Relaxed crystal structures

LaNiGe (P63/mmc), relaxed in r2SCAN:
{"group": "P6_3/mmc", "cell": {"a": 4.136, "c": 8.608}, "sites": [["La", "2a", 0, 0, 0], ["Ni", "2c", "1/3", "2/3", 0.25], ["Ge", "2d", "1/3", "2/3", 0.75]]}

La2NiGeP (P63/mmc), relaxed in r2SCAN:
{"group": "P6_3/mmc", "cell": {"a": 4.194, "c": 15.675}, "sites": [["La", "4f", "1/3", "2/3", 0.1136], ["Ni", "2b", 0, 0, 0.25], ["Ge", "2d", "1/3", "2/3", 0.75], ["P", "2a", 0, 0, 0]]}

La3Ni2Ge2P (R-3m), relaxed in r2SCAN:
{"group": "R-3m", "cell": {"a": 4.17, "c": 36.438}, "sites": [["La", "3a", 0, 0, 0], ["La", "6c", 0, 0, 0.1177], ["Ni", "6c", 0, 0, 0.3917], ["Ge", "6c", 0, 0, 0.2745], ["P", "3b", 0, 0, 0.5]]}

La3Ni2Ge3 (R-3m), relaxed in r2SCAN:
{"group": "R-3m", "cell": {"a": 4.148, "c": 37.8}, "sites": [["La", "3a", 0, 0, 0], ["La", "6c", 0, 0, 0.1134], ["Ni", "6c", 0, 0, 0.3912], ["Ge", "6c", 0, 0, 0.2768], ["Ge", "3b", 0, 0, 0.5]]}

La3Ni2Ge2As (R-3m), relaxed in r2SCAN:
{"group": "R-3m", "cell": {"a": 4.192, "c": 36.714}, "sites": [["La", "3a", 0, 0, 0], ["La", "6c", 0, 0, 0.1161], ["Ni", "6c", 0, 0, 0.3909], ["Ge", "6c", 0, 0, 0.2752], ["As", "3b", 0, 0, 0.5]]}

La2NiGe2 (C2/m), relaxed in r2SCAN:
{"group": "C2/m", "cell": {"a": 11.374, "b": 4.279, "c": 10.644, "beta": 117.64}, "sites": [["La", "4i", 0.0087, 0, 0.3435], ["La", "4i", 0.1931, 0, 0.1158], ["Ni", "4i", 0.289, 0, 0.6615], ["Ge", "4i", 0.3173, 0, 0.4376], ["Ge", "4i", 0.4929, 0, 0.1208]]}

La2NiGe (Amm2), relaxed in r2SCAN:
{"group": "Amm2", "cell": {"a": 4.29, "b": 4.212, "c": 11.237}, "sites": [["La", "2a", 0, 0, 0.137], ["La", "2b", 0.5, 0, 0.8642], ["Ni", "2a", 0, 0, 0.4378], ["Ge", "2b", 0.5, 0, 0.5661]]}

La3Ni4Ge2 (P-62m), relaxed in r2SCAN:
{"group": "P-62m", "cell": {"a": 7.123, "c": 4.199}, "sites": [["La", "3f", 0.6738, 0, 0], ["Ni", "1b", 0, 0, 0.5], ["Ni", "3g", 0.3272, 0, 0.5], ["Ge", "2d", "1/3", "2/3", 0.5]]}

La2NiGeP (P63/mmc), relaxed in PBEsol:
{"group": "P6_3/mmc", "cell": {"a": 4.138, "c": 15.473}, "sites": [["La", "4f", "1/3", "2/3", 0.1133], ["Ni", "2b", 0, 0, 0.25], ["Ge", "2d", "1/3", "2/3", 0.75], ["P", "2a", 0, 0, 0]]}
